Relaxed structures: P-6m2 NbN(10-12) on Pnma SrSnO3(010)

2 cells of NbN(10-12) on 1 of SrSnO3(010), with [10-1-1] along [001]; the film is strained by −2.4% and −3.0% in the plane and +1.2% along its normal. The learned potential PET-MAD placed the film on the substrate, for up to three pairs of terminations. DFT then relaxed up to 6 Å on each side of the interface, with the rest of the substrate held and the rest of the film rigid, and the same atoms of each slab alone.

The interface (20 N, 20 Nb, 30 O, 10 Sn and 10 Sr atoms), relaxed in r2SCAN+rVV10:
90
Lattice="5.7181 0 0 0 5.7189 0 0 0 46.08" pbc="T T F"
O 0.296 0.087 6.849
O 2.564 2.946 6.85
Sr 0.093 2.667 7.025
Sr 2.773 5.524 7.025
O 4.036 1.17 8.649
O 4.541 4.031 8.646
Sn 2.87 2.846 8.864
Sn 5.71 5.705 8.862
O 1.186 1.665 9.142
O 1.673 4.523 9.14
Sr 2.837 0.162 10.92
O 3.232 2.777 10.892
Sr 0.024 3.024 10.92
O 5.347 5.635 10.892
O 1.242 1.615 12.631
O 1.617 4.475 12.631
Sn 0 0 12.914
Sn 2.859 2.859 12.914
O 4.101 1.244 13.196
O 4.476 4.103 13.196
O 0.38 0.071 14.934
Sr 5.689 2.712 14.934
O 2.479 2.93 14.934
Sr 2.888 5.571 14.934
O 4.101 1.244 16.672
O 4.476 4.103 16.672
Sn 0 0 16.954
Sn 2.859 2.859 16.954
O 1.242 1.615 17.236
O 1.617 4.475 17.236
Sr 2.83 0.148 18.974
O 3.24 2.789 18.974
Sr 0.029 3.007 18.974
O 5.338 5.648 18.974
O 1.639 4.505 20.718
O 1.235 1.627 20.752
Sn 0.012 0.005 20.994
Sn 2.833 2.869 20.983
O 4.469 4.123 21.205
O 4.115 1.258 21.271
O 2.761 2.973 23.035
O 0.289 5.649 23.038
Sr 2.974 5.554 22.993
Sr 5.283 2.759 23.113
Sn 2.045 2.701 25.042
Sn 0.359 0.07 25.112
O 4.359 1.154 25.181
O 2.15 4.805 25.207
O 4.879 4.159 25.339
O 1.459 1.067 26.899
Nb 3.57 1.221 27.024
Nb 3.651 4.03 27.001
N 4.901 2.586 28.012
N 4.96 5.473 27.989
Nb 1.329 2.584 28.352
Nb 1.345 5.412 28.383
N 2.719 1.153 29.236
N 2.729 4.004 29.222
Nb 4.851 1.155 29.636
Nb 4.851 4.015 29.625
N 0.545 2.585 30.477
N 0.552 5.436 30.479
Nb 2.673 2.584 30.9
Nb 2.678 5.437 30.906
N 4.085 1.152 31.746
N 4.088 4.009 31.748
Nb 0.495 1.151 32.17
Nb 0.497 4.01 32.174
N 1.9 2.58 33.019
N 1.9 5.44 33.019
Nb 4.032 2.581 33.442
Nb 4.032 5.44 33.442
N 5.443 1.151 34.26
N 5.443 4.011 34.26
Nb 1.868 1.151 34.719
Nb 1.868 4.01 34.719
N 3.264 2.581 35.581
N 3.264 5.441 35.581
Nb 5.385 2.581 35.949
Nb 5.385 5.44 35.949
N 1.097 1.15 36.738
N 1.097 4.01 36.738
Nb 3.258 1.153 37.351
Nb 3.258 4.013 37.351
N 4.648 2.584 37.974
N 4.648 5.444 37.974
Nb 0.958 2.586 38.471
Nb 0.958 5.445 38.471
N 2 1.156 39.217
N 2 4.015 39.217

The strained slab of P-6m2 NbN(10-12) alone (20 N and 20 Nb atoms), relaxed in r2SCAN+rVV10:
40
Lattice="5.7181 0 0 0 5.7189 0 0 0 25.6" pbc="T T F"
Nb 3.56 1.176 6.771
Nb 3.559 4.035 6.771
N 4.948 2.606 7.634
N 4.948 5.465 7.634
Nb 1.328 2.606 7.894
Nb 1.328 5.465 7.894
N 2.753 1.176 8.767
N 2.753 4.035 8.767
Nb 4.882 1.176 9.243
Nb 4.882 4.035 9.243
N 0.582 2.606 10.075
N 0.582 5.465 10.074
Nb 2.689 2.606 10.479
Nb 2.689 5.465 10.479
N 4.097 1.176 11.339
N 4.097 4.035 11.339
Nb 0.52 1.176 11.769
Nb 0.52 4.035 11.769
N 1.922 2.605 12.609
N 1.922 5.465 12.609
Nb 4.055 2.606 13.032
Nb 4.055 5.465 13.032
N 5.465 1.176 13.85
N 5.465 4.036 13.85
Nb 1.891 1.176 14.309
Nb 1.891 4.035 14.309
N 3.286 2.606 15.171
N 3.286 5.465 15.171
Nb 5.407 2.606 15.539
Nb 5.407 5.465 15.539
N 1.119 1.175 16.328
N 1.119 4.035 16.328
Nb 3.281 1.178 16.941
Nb 3.281 4.038 16.941
N 4.671 2.609 17.564
N 4.671 5.468 17.564
Nb 0.98 2.611 18.061
Nb 0.98 5.47 18.061
N 2.022 1.181 18.807
N 2.022 4.04 18.807

The interface (20 N, 20 Nb, 30 O, 10 Sn and 10 Sr atoms), relaxed in r2SCAN+rVV10:
90
Lattice="5.7181 0 0 0 5.7189 0 0 0 44.8" pbc="T T F"
O 0.296 0.087 6.512
O 2.564 2.946 6.513
Sr 0.093 2.667 6.688
Sr 2.773 5.524 6.688
O 4.036 1.17 8.312
O 4.541 4.031 8.309
Sn 2.87 2.846 8.527
Sn 5.71 5.705 8.525
O 1.186 1.665 8.805
O 1.673 4.523 8.804
Sr 2.837 0.162 10.583
O 3.232 2.777 10.555
Sr 0.024 3.024 10.583
O 5.347 5.635 10.555
O 1.242 1.615 12.295
O 1.617 4.475 12.295
Sn 0 0 12.577
Sn 2.859 2.859 12.577
O 4.101 1.244 12.859
O 4.476 4.103 12.859
O 0.38 0.071 14.597
Sr 5.689 2.712 14.597
O 2.479 2.93 14.597
Sr 2.888 5.571 14.597
O 4.101 1.244 16.335
O 4.476 4.103 16.335
Sn 0 0 16.617
Sn 2.859 2.859 16.617
O 1.242 1.615 16.899
O 1.617 4.475 16.899
Sr 2.83 0.148 18.637
O 3.24 2.789 18.637
Sr 0.029 3.007 18.637
O 5.338 5.648 18.637
O 1.284 1.588 20.36
O 1.596 4.446 20.365
Sn 0.015 0.005 20.642
Sn 2.868 2.861 20.69
O 4.155 1.28 20.891
O 4.462 4.141 20.891
Sr 0.043 2.754 22.529
Sr 2.872 5.599 22.529
O 0.492 0.077 22.67
O 2.432 2.929 22.734
O 4.233 1.36 23.979
O 4.369 4.243 23.966
Sn 5.507 5.71 24.593
Sn 3.288 2.849 24.863
O 1.288 1.368 25.347
O 1.323 4.383 25.353
N 4.915 0.003 26.643
N 4.771 2.858 26.611
Nb 1.107 2.873 26.868
Nb 1.259 0.013 26.984
N 2.459 1.462 27.907
N 2.459 4.277 27.909
Nb 4.617 1.429 28.13
Nb 4.616 4.306 28.128
N 0.279 2.869 29.043
N 0.311 0.009 29.061
Nb 2.424 0.009 29.509
Nb 2.405 2.869 29.486
N 3.828 1.443 30.343
N 3.828 4.294 30.343
Nb 0.22 1.44 30.735
Nb 0.22 4.298 30.734
N 1.634 0.009 31.603
N 1.633 2.869 31.599
Nb 3.763 0.009 32.018
Nb 3.763 2.869 32.018
N 5.177 1.438 32.861
N 5.177 4.298 32.861
Nb 1.586 1.438 33.284
Nb 1.586 4.298 33.284
N 3.003 0.009 34.116
N 3.003 2.869 34.116
Nb 5.143 0.009 34.567
Nb 5.143 2.868 34.567
N 0.822 1.438 35.411
N 0.822 4.298 35.411
Nb 2.966 1.438 35.806
Nb 2.966 4.298 35.806
N 4.385 0.01 36.635
N 4.385 2.869 36.635
Nb 0.802 0.01 37.16
Nb 0.802 2.869 37.16
N 2.184 1.44 37.832
N 2.184 4.299 37.832
Nb 4.14 1.443 38.294
Nb 4.14 4.303 38.294

The strained slab of P-6m2 NbN(10-12) alone (20 N and 20 Nb atoms), relaxed in r2SCAN+rVV10:
40
Lattice="5.7181 0 0 0 5.7189 0 0 0 25.6" pbc="T T F"
N 5.112 0.01 6.957
N 5.112 2.869 6.957
Nb 1.243 0.01 7.258
Nb 1.243 2.869 7.258
N 2.568 1.44 8.259
N 2.568 4.299 8.259
Nb 4.683 1.44 8.451
Nb 4.683 4.299 8.451
N 0.377 0.01 9.383
N 0.377 2.869 9.383
Nb 2.516 0.01 9.825
Nb 2.516 2.869 9.825
N 3.928 1.44 10.665
N 3.928 4.299 10.665
Nb 0.321 1.44 11.06
Nb 0.321 4.299 11.06
N 1.735 0.01 11.93
N 1.735 2.869 11.93
Nb 3.865 0.01 12.345
Nb 3.865 2.87 12.345
N 5.279 1.439 13.189
N 5.279 4.299 13.189
Nb 1.688 1.439 13.612
Nb 1.688 4.299 13.612
N 3.105 0.01 14.443
N 3.105 2.87 14.443
Nb 5.245 0.009 14.895
Nb 5.245 2.869 14.895
N 0.924 1.439 15.739
N 0.924 4.299 15.739
Nb 3.068 1.439 16.134
Nb 3.068 4.299 16.134
N 4.487 0.011 16.963
N 4.487 2.87 16.963
Nb 0.904 0.011 17.488
Nb 0.904 2.87 17.488
N 2.286 1.441 18.159
N 2.286 4.3 18.159
Nb 4.242 1.444 18.622
Nb 4.242 4.304 18.622

The interface (20 N, 20 Nb, 30 O, 10 Sn and 10 Sr atoms), relaxed in r2SCAN+rVV10:
90
Lattice="5.7181 0 0 0 5.7189 0 0 0 46.08" pbc="T T F"
O 1.209 1.628 6.875
O 1.644 4.476 6.889
Sn 2.815 2.835 7.134
Sn 0.05 5.699 7.141
O 4.165 1.298 7.333
O 4.42 4.159 7.332
O 0.364 0.062 9.133
Sr 5.684 2.725 9.06
O 2.497 2.914 9.13
Sr 2.896 5.584 9.058
O 4.482 4.096 10.848
O 4.093 1.234 10.851
Sn 2.861 2.86 11.145
Sn 5.717 5.718 11.145
O 1.242 1.615 11.42
O 1.617 4.475 11.42
Sr 2.83 0.148 13.158
O 3.24 2.789 13.158
Sr 0.029 3.007 13.158
O 5.338 5.648 13.158
O 1.242 1.615 14.896
O 1.617 4.475 14.896
Sn 0 0 15.178
Sn 2.859 2.859 15.178
O 4.101 1.244 15.46
O 4.476 4.103 15.46
O 0.38 0.071 17.198
Sr 5.689 2.712 17.198
O 2.479 2.93 17.198
Sr 2.888 5.571 17.198
O 4.101 1.244 18.937
O 4.476 4.103 18.937
Sn 0 0 19.219
Sn 2.859 2.859 19.219
O 1.242 1.615 19.501
O 1.617 4.475 19.501
Sr 2.818 0.151 21.244
O 3.293 2.761 21.223
Sr 0.033 3.016 21.17
O 5.294 5.669 21.261
O 1.517 4.386 22.834
O 1.207 1.684 22.972
Sn 2.816 2.887 23.194
Sn 0.032 0.013 23.279
O 4.034 1.361 23.762
O 4.268 4.186 23.755
Sr 5.576 2.723 25.198
Sr 3.749 5.613 25.789
O 1.506 5.667 26.342
O 1.856 2.814 26.367
N 5.091 1.376 27.494
N 5.093 4.207 27.496
Nb 1.371 1.376 27.812
Nb 1.363 4.222 27.807
N 2.628 5.656 28.803
N 2.619 2.798 28.865
Nb 4.762 2.796 29.02
Nb 4.779 5.657 29.038
N 0.442 1.37 29.964
N 0.441 4.225 29.965
Nb 2.566 1.366 30.411
Nb 2.566 4.229 30.41
N 3.978 2.797 31.255
N 3.98 5.657 31.25
Nb 0.368 2.798 31.642
Nb 0.369 5.657 31.643
N 1.785 1.368 32.511
N 1.785 4.227 32.511
Nb 3.915 1.368 32.927
Nb 3.915 4.228 32.927
N 5.329 2.797 33.771
N 5.329 5.657 33.771
Nb 1.738 2.797 34.193
Nb 1.738 5.657 34.193
N 3.155 1.368 35.025
N 3.155 4.228 35.025
Nb 5.295 1.367 35.477
Nb 5.295 4.227 35.477
N 0.974 2.797 36.321
N 0.974 5.657 36.321
Nb 3.118 2.797 36.715
Nb 3.118 5.657 36.715
N 4.537 1.369 37.544
N 4.537 4.228 37.544
Nb 0.954 1.369 38.07
Nb 0.954 4.228 38.07
N 2.336 2.799 38.741
N 2.336 5.658 38.741
Nb 4.292 2.802 39.203
Nb 4.292 5.662 39.203
